Relaxed surfaces of Ba2PdGeSi2 (Fmmm)

Miller indices refer to the conventional cell with roughly a = 8.5 Å, b = 9.9 Å, c = 14.8 Å. A slab's termination, or an adsorbate's site, needn't be the most stable one. Unless it was free, the lattice is the bulk crystal's, which may come from another functional.

A (111) slab with CO added as an adsorbate (8 Ba, 1 C, 4 Ge, 1 O, 4 Pd and 8 Si atoms), relaxed in RPBE with the first 16 atoms held:
26
Lattice="6.6398 0 0 -2.8234 8.205 0 0 0 25.8829" pbc="T T F"
Si -1.622 6.368 6.861
Pd 0.112 2.264 7.1
Ba 1.82 7.528 7.073
Ba 3.2 3.45 7.151
Si 1.38 0.346 7.672
Ge -0.046 4.702 7.671
Ge 2.879 0.983 9.6
Si 1.462 5.139 9.65
Ba -0.51 2.128 10.212
Ba -1.92 6.243 10.279
Pd 2.858 3.363 10.695
Si 1.431 7.341 10.653
Si 4.216 3.816 12.729
Pd 2.788 7.794 12.688
Ba 0.927 4.914 13.104
Ba 2.341 0.824 13.171
Si 4.181 6.018 13.731
Ge 5.581 1.961 13.792
Si 0.482 2.545 15.698
Ge -0.944 6.509 15.689
Ba 2.482 7.722 16.302
Ba 3.872 3.661 16.355
Si 0.626 4.777 16.465
Pd 1.942 0.751 16.615
C 2.831 0.998 18.31
O 2.925 1.048 19.478

A (111) slab with CO added as an adsorbate (8 Ba, 1 C, 4 Ge, 1 O, 4 Pd and 8 Si atoms), relaxed in RPBE with the first 16 atoms held:
26
Lattice="6.6398 0 0 -2.8234 8.205 0 0 0 25.8829" pbc="T T F"
Si -1.622 6.368 6.861
Pd 0.112 2.264 7.1
Ba 1.82 7.528 7.073
Ba 3.2 3.45 7.151
Si 1.38 0.346 7.672
Ge -0.046 4.702 7.671
Ge 2.879 0.983 9.6
Si 1.462 5.139 9.65
Ba -0.51 2.128 10.212
Ba -1.92 6.243 10.279
Pd 2.858 3.363 10.695
Si 1.431 7.341 10.653
Si 4.216 3.816 12.729
Pd 2.788 7.794 12.688
Ba 0.927 4.914 13.104
Ba 2.341 0.824 13.171
Si 4.19 6.022 13.719
Ge 5.574 1.951 13.801
Si 0.504 2.552 15.661
Ge -0.951 6.509 15.673
Ba 2.448 7.705 16.325
Ba 3.892 3.663 16.379
Si 0.62 4.771 16.468
Pd 1.836 0.721 16.653
C 2.981 1.034 18.162
O 4.039 1.383 18.588

A (111) slab (8 Ba, 4 Ge, 4 Pd and 8 Si atoms), relaxed in RPBE with the first 16 atoms held:
24
Lattice="6.6398 0 0 -2.8234 8.205 0 0 0 25.8829" pbc="T T F"
Si -1.622 6.368 6.861
Pd 0.112 2.264 7.1
Ba 1.82 7.528 7.073
Ba 3.2 3.45 7.151
Si 1.38 0.346 7.672
Ge -0.046 4.702 7.671
Ge 2.879 0.983 9.6
Si 1.462 5.139 9.65
Ba -0.51 2.128 10.212
Ba -1.92 6.243 10.279
Pd 2.858 3.363 10.695
Si 1.431 7.341 10.653
Si 4.216 3.816 12.729
Pd 2.788 7.794 12.688
Ba 0.927 4.914 13.104
Ba 2.341 0.824 13.171
Si 4.191 6.02 13.745
Ge 5.588 1.961 13.802
Si 0.46 2.606 15.711
Ge -0.932 6.455 15.716
Pd 1.732 0.692 16.298
Ba 3.842 3.634 16.319
Ba 2.466 7.702 16.254
Si 0.647 4.787 16.535
